Relaxed structures: C2/m Ni3Sn4(100) on Fm-3m CoSi2(111)

4 cells of Ni3Sn4(100) on 7 of CoSi2(111), with [01-1] along [1-21]; the film is strained by +2.9% and −1.3% in the plane and −0.5% along its normal. The learned potential PET-MAD placed the film on the substrate, for up to three pairs of terminations. DFT then relaxed up to 6 Å on each side of the interface, with the rest of the substrate held and the rest of the film rigid, and the same atoms of each slab alone.

The interface (28 Co, 24 Ni, 56 Si and 32 Sn atoms), relaxed in r2SCAN+rVV10:
140
Lattice="0 6.5009 0 -13.1365 -3.2504 0 0 0 35.84" pbc="T T F"
Si -9.389 -1.083 6.732
Si -5.635 -1.083 6.732
Si -11.265 2.168 6.732
Si -7.512 2.168 6.732
Si -3.759 2.168 6.732
Si -0.005 2.168 6.732
Si -1.882 5.418 6.732
Co -11.264 -0.002 7.349
Co -7.511 -0.002 7.349
Co -3.757 -0.002 7.349
Co -9.387 3.248 7.349
Co -5.634 3.249 7.349
Co -1.881 3.248 7.349
Co -0.004 6.499 7.349
Si -11.264 -2.167 8.126
Si -9.387 1.083 8.126
Si -5.634 1.083 8.126
Si -1.881 1.083 8.126
Si -7.51 4.333 8.126
Si -3.757 4.333 8.126
Si -0.004 4.333 8.126
Si -11.263 0.002 9.649
Si -7.509 0.002 9.649
Si -3.756 0.001 9.649
Si -0.003 0.002 9.649
Si -9.386 3.252 9.649
Si -5.633 3.252 9.649
Si -1.88 3.252 9.649
Co -11.266 -2.167 10.422
Co -9.39 1.084 10.422
Co -5.636 1.084 10.422
Co -1.883 1.084 10.422
Co -7.513 4.334 10.422
Co -3.76 4.334 10.422
Co -0.007 4.334 10.422
Si -9.387 -1.083 11.189
Si -5.633 -1.083 11.189
Si -11.263 2.168 11.189
Si -7.51 2.168 11.189
Si -3.757 2.168 11.189
Si -0.003 2.168 11.189
Si -1.88 5.418 11.189
Si -11.272 -2.183 12.709
Si -9.388 1.11 12.711
Si -5.61 1.094 12.712
Si -1.875 1.095 12.718
Si -3.728 4.333 12.713
Si 0 4.325 12.716
Si -7.506 4.364 12.709
Co -13.123 -1.093 13.521
Co -9.423 -1.072 13.46
Co -5.595 -1.09 13.475
Co -11.275 2.161 13.514
Co -7.488 2.215 13.458
Co -3.754 2.177 13.516
Co -1.866 5.431 13.498
Si -7.501 0.021 14.088
Si -9.383 3.265 14.223
Si -11.26 0.011 14.299
Si -3.755 0.016 14.273
Si -13.13 3.245 14.306
Si -1.879 3.25 14.262
Si -5.62 3.267 14.285
Si -13.089 -1.084 15.74
Si -9.429 -1.07 15.715
Si -7.471 2.206 15.719
Si -1.868 5.416 15.709
Si -5.604 -1.084 15.753
Si -11.278 2.138 15.763
Si -3.797 2.176 15.794
Co -7.501 0.006 16.272
Co -9.396 3.242 16.508
Co -3.775 0.025 16.608
Co -1.862 3.249 16.554
Co -11.206 0.03 16.745
Co -13.113 3.2 16.71
Co -5.663 3.251 16.695
Si -7.596 4.443 17.073
Si -9.168 1.098 17.175
Si -1.919 1.111 17.194
Si -3.793 4.319 17.217
Si -11.152 -2.148 17.327
Si -5.775 1.014 17.334
Si -0.01 4.255 17.363
Ni -1.977 5.395 18.022
Ni -0.001 2.06 18.052
Ni -10.963 2.224 18.234
Ni -7.53 -0.189 18.628
Sn -6.23 4.13 19.288
Sn -10.094 -0.096 19.351
Sn -3.43 1.563 19.386
Sn -0.001 6.165 19.441
Sn -9.645 3.447 20.213
Sn -6.402 1.089 20.385
Sn -3.069 5.102 20.354
Sn -13.083 -0.443 20.457
Ni -11.362 1.589 20.908
Ni -8.1 -0.96 20.953
Ni -4.722 3.156 21.045
Ni -1.512 0.761 21.161
Ni -7.347 3.166 21.601
Ni -10.677 -0.865 21.731
Ni -4.101 0.672 21.718
Ni -0.741 4.886 21.781
Sn -9.027 1.194 22.244
Sn -12.23 -2.861 22.3
Sn -5.752 -1.265 22.302
Sn -2.439 2.851 22.29
Sn -8.79 -1.817 23.371
Sn -12.07 0.641 23.419
Sn -5.524 2.234 23.405
Sn -2.243 -0.201 23.454
Ni -11.279 -1.702 24.258
Ni -4.71 -0.077 24.258
Ni -7.995 2.361 24.258
Ni -1.426 3.986 24.258
Sn -7.186 0.057 25.126
Sn -0.617 1.682 25.126
Sn -10.47 2.495 25.126
Sn -3.901 4.12 25.126
Sn -10.312 -0.569 26.299
Sn -3.744 1.056 26.299
Sn -7.028 3.494 26.299
Sn -0.46 5.119 26.299
Ni -11.958 -2.56 26.725
Ni -5.39 -0.935 26.725
Ni -8.674 1.503 26.725
Ni -2.106 3.128 26.725
Ni -7.983 -0.913 27.467
Ni -1.415 0.712 27.467
Ni -11.267 1.525 27.467
Ni -4.699 3.15 27.467
Sn -12.889 -0.469 28.236
Sn -6.321 1.156 28.236
Sn -9.605 3.594 28.236
Sn -3.036 5.219 28.236
Sn -9.348 0.644 29.161
Sn -2.78 2.269 29.161
Sn -12.633 3.082 29.161
Sn -6.064 4.707 29.161

The strained slab of C2/m Ni3Sn4(100) alone (24 Ni and 32 Sn atoms), relaxed in r2SCAN+rVV10:
56
Lattice="0 6.5009 0 -13.1365 -3.2504 0 0 0 24" pbc="T T F"
Ni -2.228 -0.09 6.706
Ni -7.728 -0.289 6.934
Ni -10.717 2.118 6.876
Sn -0.061 5.454 7.196
Sn -10.184 -0.241 7.435
Sn -6.474 4.137 7.414
Sn -3.53 1.783 7.488
Ni -11.718 -2.41 8.079
Sn -0.032 2.819 8.421
Sn -9.322 3.49 8.371
Sn -6.404 1.127 8.467
Sn -3.202 5.191 8.581
Ni -1.424 0.708 9.041
Ni -11.379 1.615 9.199
Ni -4.772 3.223 9.17
Ni -8.06 -0.893 9.28
Ni -10.643 -0.823 9.921
Ni -4.073 0.812 9.937
Ni -7.28 3.18 9.917
Ni -0.81 4.833 9.894
Sn -5.746 -1.186 10.409
Sn -9.018 1.215 10.392
Sn -2.413 2.786 10.401
Sn -12.334 -2.849 10.461
Sn -2.237 -0.182 11.542
Sn -12.098 0.628 11.545
Sn -8.82 -1.816 11.571
Sn -5.516 2.272 11.604
Ni -11.296 -1.696 12.402
Ni -4.728 -0.071 12.402
Ni -8.012 2.367 12.402
Ni -1.444 3.992 12.402
Sn -7.203 0.063 13.269
Sn -0.635 1.688 13.269
Sn -10.487 2.501 13.269
Sn -3.919 4.126 13.269
Sn -10.33 -0.563 14.443
Sn -3.761 1.062 14.443
Sn -7.046 3.5 14.443
Sn -0.477 5.125 14.443
Ni -11.976 -2.554 14.868
Ni -5.407 -0.929 14.868
Ni -8.691 1.509 14.868
Ni -2.123 3.134 14.868
Ni -8 -0.907 15.61
Ni -1.432 0.718 15.61
Ni -11.284 1.531 15.61
Ni -4.716 3.156 15.61
Sn -12.906 -0.464 16.379
Sn -6.338 1.162 16.379
Sn -9.622 3.599 16.379
Sn -3.054 5.225 16.379
Sn -9.366 0.65 17.304
Sn -2.798 2.275 17.304
Sn -12.65 3.088 17.304
Sn -6.082 4.713 17.304

The interface (28 Co, 24 Ni, 56 Si and 32 Sn atoms), relaxed in r2SCAN+rVV10:
140
Lattice="0 6.5009 0 -13.1365 -3.2504 0 0 0 35.84" pbc="T T F"
Si -9.389 -1.083 6.64
Si -5.635 -1.083 6.64
Si -11.265 2.168 6.64
Si -7.512 2.168 6.64
Si -3.759 2.168 6.64
Si -0.005 2.168 6.64
Si -1.882 5.418 6.64
Co -11.264 -0.002 7.257
Co -7.511 -0.002 7.257
Co -3.757 -0.002 7.257
Co -9.387 3.248 7.257
Co -5.634 3.249 7.257
Co -1.881 3.248 7.257
Co -0.004 6.499 7.257
Si -11.264 -2.167 8.034
Si -9.387 1.083 8.034
Si -5.634 1.083 8.034
Si -1.881 1.083 8.034
Si -7.51 4.333 8.034
Si -3.757 4.333 8.034
Si -0.004 4.333 8.034
Si -11.263 0.002 9.558
Si -7.509 0.002 9.558
Si -3.756 0.001 9.558
Si -0.003 0.002 9.558
Si -9.386 3.252 9.558
Si -5.633 3.252 9.558
Si -1.88 3.252 9.558
Co -11.266 -2.167 10.331
Co -9.39 1.084 10.331
Co -5.636 1.084 10.331
Co -1.883 1.084 10.331
Co -7.513 4.334 10.331
Co -3.76 4.334 10.331
Co -0.007 4.334 10.331
Si -9.387 -1.083 11.098
Si -5.633 -1.083 11.098
Si -11.263 2.168 11.098
Si -7.51 2.168 11.098
Si -3.757 2.168 11.098
Si -0.003 2.168 11.098
Si -1.88 5.418 11.098
Si -11.264 -2.172 12.62
Si -13.133 1.102 12.627
Si -9.377 1.076 12.637
Si -5.635 1.091 12.629
Si -1.888 1.1 12.617
Si -7.496 4.336 12.63
Si -3.748 4.352 12.614
Co -9.385 -1.115 13.401
Co -5.615 -1.085 13.396
Co -11.25 2.176 13.422
Co -7.505 2.185 13.412
Co -3.767 2.191 13.373
Co -0.013 2.173 13.377
Co -1.885 5.447 13.385
Si -13.134 -3.241 14.14
Si -11.26 -0.008 14.111
Si -7.502 -0.002 14.112
Si -1.886 3.281 14.121
Si -3.769 0.026 14.166
Si -9.371 3.229 14.212
Si -5.639 3.269 14.189
Si -3.796 2.211 15.591
Si -0.013 2.197 15.621
Si -1.919 5.462 15.632
Si -9.403 -1.178 15.669
Si -5.595 -1.081 15.687
Si -11.266 2.151 15.698
Si -7.454 2.175 15.703
Co -7.507 -0.019 16.35
Co -11.302 -0.054 16.4
Co -0.014 0.018 16.444
Co -1.926 3.327 16.413
Co -3.765 0.09 16.514
Co -9.333 3.199 16.636
Co -5.597 3.243 16.56
Si -9.394 0.948 16.877
Si -1.83 1.194 16.878
Si -0.025 4.361 17.012
Si -11.241 -2.243 17.111
Si -7.517 4.445 17.154
Si -3.689 4.449 17.22
Si -5.75 0.985 17.365
Ni -3.716 2.224 17.954
Sn -12.057 -0.46 18.941
Ni -7.22 -0.203 18.909
Sn -2.683 0.033 19.028
Sn -8.967 1.982 19.141
Sn -5.732 3.81 19.056
Ni -0.787 4.624 19.159
Ni -10.644 -2.533 19.357
Ni -0.193 0.557 20.102
Ni -3.464 4.431 20.125
Ni -9.958 -0.116 20.394
Sn -1.774 2.565 20.442
Ni -6.837 2.087 20.489
Sn -5.255 0.042 20.587
Sn -11.651 1.909 20.621
Sn -8.327 4.432 20.646
Sn -11.511 -1.679 21.832
Sn -1.623 5.544 21.812
Sn -4.92 3.112 21.919
Sn -8.284 0.778 22.091
Ni -0.855 1.423 22.599
Ni -4.129 5.463 22.62
Ni -10.785 0.675 22.714
Ni -7.448 3.142 22.722
Sn -6.589 -1.098 23.522
Sn -3.307 1.282 23.489
Sn -9.951 3.005 23.524
Sn -0.094 3.753 23.504
Sn -13.005 -2.972 24.681
Sn -9.721 -0.534 24.681
Sn -6.437 1.903 24.681
Sn -3.153 4.341 24.681
Ni -4.816 -0.132 25.186
Ni -11.385 1.493 25.186
Ni -1.532 2.306 25.186
Ni -8.1 3.931 25.186
Ni -10.658 -2.632 25.951
Ni -7.374 -0.194 25.951
Ni -4.09 2.244 25.951
Ni -0.806 4.682 25.951
Sn -12.325 -0.594 26.489
Sn -2.473 0.219 26.489
Sn -9.041 1.844 26.489
Sn -5.757 4.282 26.489
Sn -8.775 -1.728 27.699
Sn -5.491 0.71 27.699
Sn -12.059 2.335 27.699
Sn -2.207 3.148 27.699
Ni -11.294 -1.778 28.356
Ni -8.01 0.659 28.356
Ni -4.726 3.097 28.356
Ni -1.442 5.535 28.356
Sn -10.365 0.409 29.253
Sn -0.513 1.221 29.253
Sn -7.081 2.846 29.253
Sn -3.797 5.284 29.253

The strained slab of C2/m Ni3Sn4(100) alone (24 Ni and 32 Sn atoms), relaxed in r2SCAN+rVV10:
56
Lattice="0 6.5009 0 -13.1365 -3.2504 0 0 0 24" pbc="T T F"
Sn -12.342 -0.686 6.893
Sn -2.489 0.126 6.893
Sn -9.058 1.752 6.893
Sn -5.773 4.189 6.892
Ni -10.748 -2.63 7.566
Ni -7.465 -0.193 7.566
Ni -4.181 2.245 7.566
Ni -0.896 4.683 7.566
Ni -10.055 -0.249 8.226
Ni -0.202 0.564 8.226
Ni -6.771 2.189 8.226
Ni -3.486 4.627 8.226
Sn -5.139 0.141 8.503
Sn -11.707 1.766 8.504
Sn -1.855 2.579 8.504
Sn -8.423 4.204 8.504
Sn -11.554 -1.681 9.858
Sn -8.27 0.757 9.858
Sn -4.986 3.194 9.858
Sn -1.702 5.632 9.858
Ni -4.196 -0.968 10.626
Ni -10.764 0.657 10.626
Ni -0.912 1.47 10.626
Ni -7.48 3.095 10.626
Sn -6.679 -1.079 11.464
Sn -3.395 1.359 11.464
Sn -9.963 2.984 11.464
Sn -0.111 3.797 11.464
Sn -13.044 -2.957 12.634
Sn -9.76 -0.519 12.634
Sn -6.476 1.919 12.634
Sn -3.192 4.357 12.634
Ni -4.855 -0.116 13.139
Ni -11.424 1.509 13.139
Ni -1.571 2.322 13.139
Ni -8.139 3.947 13.139
Ni -10.697 -2.616 13.904
Ni -7.413 -0.178 13.904
Ni -4.129 2.26 13.904
Ni -0.845 4.697 13.904
Sn -12.364 -0.578 14.442
Sn -2.512 0.234 14.442
Sn -9.08 1.86 14.442
Sn -5.796 4.297 14.442
Sn -8.814 -1.712 15.652
Sn -5.53 0.726 15.652
Sn -12.098 2.351 15.652
Sn -2.246 3.163 15.652
Ni -11.334 -1.763 16.309
Ni -8.05 0.675 16.309
Ni -4.765 3.113 16.309
Ni -1.481 5.551 16.309
Sn -10.404 0.424 17.205
Sn -0.552 1.237 17.205
Sn -7.12 2.862 17.205
Sn -3.836 5.3 17.205

The interface (28 Co, 24 Ni, 56 Si and 32 Sn atoms), relaxed in r2SCAN+rVV10:
140
Lattice="0 6.5009 0 -13.1365 -3.2504 0 0 0 35.84" pbc="T T F"
Si -9.389 -1.083 6.654
Si -5.635 -1.083 6.654
Si -11.265 2.168 6.654
Si -7.512 2.168 6.654
Si -3.759 2.168 6.654
Si -0.005 2.168 6.654
Si -1.882 5.418 6.654
Co -11.264 -0.002 7.271
Co -7.511 -0.002 7.271
Co -3.757 -0.002 7.271
Co -9.387 3.248 7.271
Co -5.634 3.249 7.271
Co -1.881 3.248 7.271
Co -0.004 6.499 7.271
Si -11.264 -2.167 8.047
Si -9.387 1.083 8.047
Si -5.634 1.083 8.047
Si -1.881 1.083 8.047
Si -7.51 4.333 8.047
Si -3.757 4.333 8.047
Si -0.004 4.333 8.047
Si -11.263 0.002 9.571
Si -7.509 0.002 9.571
Si -3.756 0.001 9.571
Si -0.003 0.002 9.571
Si -9.386 3.252 9.571
Si -5.633 3.252 9.571
Si -1.88 3.252 9.571
Co -11.266 -2.167 10.344
Co -9.39 1.084 10.344
Co -5.636 1.084 10.344
Co -1.883 1.084 10.344
Co -7.513 4.334 10.344
Co -3.76 4.334 10.344
Co -0.007 4.334 10.344
Si -9.387 -1.083 11.111
Si -5.633 -1.083 11.111
Si -11.263 2.168 11.111
Si -7.51 2.168 11.111
Si -3.757 2.168 11.111
Si -0.003 2.168 11.111
Si -1.88 5.418 11.111
Si -11.271 -2.148 12.636
Si -9.39 1.097 12.643
Si -5.626 1.065 12.639
Si -1.871 1.097 12.641
Si -7.511 4.335 12.633
Si -3.741 4.341 12.639
Si -0.003 4.348 12.639
Co -9.393 -1.069 13.396
Co -5.631 -1.105 13.416
Co -11.277 2.188 13.414
Co -7.493 2.166 13.404
Co -3.759 2.171 13.392
Co -0.003 2.184 13.415
Co -1.869 5.439 13.41
Si -7.509 -0.013 14.149
Si -9.389 3.261 14.106
Si -1.876 3.271 14.148
Si -11.274 0.023 14.17
Si -3.757 -0.001 14.155
Si -0.002 0.037 14.202
Si -5.624 3.239 14.182
Si -3.76 2.166 15.635
Si -9.448 -1.08 15.666
Si -5.641 -1.15 15.685
Si -13.121 -1.047 15.72
Si -7.474 2.134 15.652
Si -11.34 2.251 15.712
Si -1.837 5.47 15.689
Co -3.788 -0.023 16.448
Co -9.38 3.259 16.354
Co -1.889 3.282 16.412
Co -7.515 -0.039 16.466
Co -11.291 0.072 16.47
Co -0.015 0.091 16.548
Co -5.601 3.171 16.602
Si -9.355 1.132 16.9
Si -7.503 4.229 17.003
Si -3.704 4.382 17.043
Si -5.629 0.981 17.061
Si -2.038 1.168 17.12
Si -0.08 4.335 17.246
Si -11.152 -2.115 17.33
Sn -7.931 -0.598 18.938
Sn -0.701 0.032 19.003
Sn -10.958 0.749 18.977
Sn -4.556 2.755 18.999
Ni -3.38 0.457 19.121
Ni -7.021 3.458 19.123
Ni -10.224 -1.586 19.578
Ni -0.256 4.185 19.625
Sn -2.727 4.555 20.349
Sn -9.251 2.735 20.389
Sn -5.832 0.356 20.481
Sn -12.578 -1.313 20.563
Sn -2.597 1.376 21.484
Sn -5.931 3.833 21.51
Sn -9.157 -0.316 21.69
Sn -12.414 2.141 21.677
Ni -10.775 -2.347 22.111
Ni -4.185 -0.672 22.115
Ni -7.485 1.742 22.061
Ni -0.997 3.4 22.064
Ni -6.758 -0.595 22.915
Ni -0.234 1.017 22.941
Ni -10.06 1.796 22.899
Ni -3.525 3.459 22.852
Sn -11.749 -0.243 23.447
Sn -5.154 1.464 23.363
Sn -8.419 3.819 23.399
Sn -1.903 5.504 23.378
Sn -8.247 0.853 24.583
Sn -1.679 2.478 24.583
Sn -11.531 3.291 24.583
Sn -4.963 4.916 24.583
Ni -7.445 -1.469 25.385
Ni -0.877 0.156 25.385
Ni -10.729 0.969 25.385
Ni -4.161 2.594 25.385
Sn -9.927 -1.347 26.202
Sn -3.359 0.278 26.202
Sn -6.643 2.716 26.202
Sn -0.075 4.341 26.202
Sn -13.086 -2.016 27.539
Sn -6.518 -0.39 27.539
Sn -9.802 2.047 27.539
Sn -3.234 3.673 27.539
Ni -11.451 0.054 27.803
Ni -4.883 1.679 27.803
Ni -8.167 4.117 27.803
Ni -1.599 5.742 27.803
Ni -10.751 -2.328 28.469
Ni -4.183 -0.703 28.469
Ni -7.467 1.735 28.469
Ni -0.899 3.36 28.469
Sn -9.148 -0.396 29.245
Sn -2.579 1.229 29.245
Sn -12.432 2.042 29.245
Sn -5.863 3.667 29.245

The strained slab of C2/m Ni3Sn4(100) alone (24 Ni and 32 Sn atoms), relaxed in r2SCAN+rVV10:
56
Lattice="0 6.5009 0 -13.1365 -3.2504 0 0 0 24" pbc="T T F"
Sn -7.806 -1.668 6.803
Sn -1.238 -0.043 6.803
Sn -11.09 0.77 6.803
Sn -4.522 2.395 6.803
Ni -10.169 -1.412 7.688
Ni -3.601 0.213 7.688
Ni -6.885 2.651 7.688
Ni -0.316 4.277 7.688
Sn -12.719 -1.4 8.355
Sn -6.151 0.226 8.355
Sn -9.435 2.663 8.355
Sn -2.867 4.289 8.355
Sn -9.151 -0.246 9.592
Sn -2.583 1.379 9.592
Sn -12.436 2.191 9.592
Sn -5.867 3.817 9.592
Ni -10.827 -2.292 10.037
Ni -4.259 -0.667 10.037
Ni -7.543 1.77 10.037
Ni -0.974 3.396 10.037
Ni -6.808 -0.59 10.89
Ni -0.239 1.035 10.89
Ni -10.092 1.848 10.89
Ni -3.523 3.473 10.89
Sn -11.765 -0.205 11.352
Sn -5.197 1.42 11.352
Sn -8.481 3.858 11.352
Sn -1.913 5.483 11.352
Sn -8.276 0.871 12.547
Sn -1.708 2.496 12.547
Sn -11.56 3.309 12.547
Sn -4.992 4.934 12.547
Ni -7.474 -1.451 13.35
Ni -0.906 0.174 13.35
Ni -10.758 0.987 13.35
Ni -4.19 2.612 13.35
Sn -9.956 -1.329 14.166
Sn -3.388 0.296 14.166
Sn -6.672 2.734 14.166
Sn -0.104 4.359 14.166
Sn -13.115 -1.998 15.503
Sn -6.547 -0.372 15.503
Sn -9.831 2.066 15.503
Sn -3.263 3.691 15.503
Ni -11.48 0.072 15.767
Ni -4.912 1.697 15.767
Ni -8.196 4.135 15.767
Ni -1.628 5.76 15.767
Ni -10.78 -2.31 16.433
Ni -4.212 -0.685 16.433
Ni -7.496 1.753 16.433
Ni -0.928 3.378 16.433
Sn -9.176 -0.378 17.209
Sn -2.608 1.247 17.209
Sn -12.46 2.06 17.209
Sn -5.892 3.685 17.209
